Relaxed crystal structures

La2MgNbO6 (P21/c), relaxed in r2SCAN:
{"group": "P2_1/c", "cell": {"a": 5.682, "b": 5.663, "c": 9.807, "beta": 125.52}, "sites": [["La", "4e", 0.2433, 0.0525, 0.7513], ["Mg", "2a", 0, 0, 0], ["Nb", "2d", 0.5, 0, 0.5], ["O", "4e", 0.1639, 0.1981, 0.4587], ["O", "4e", 0.2418, 0.7093, 0.4478], ["O", "4e", 0.3405, 0.0119, 0.2517]]}
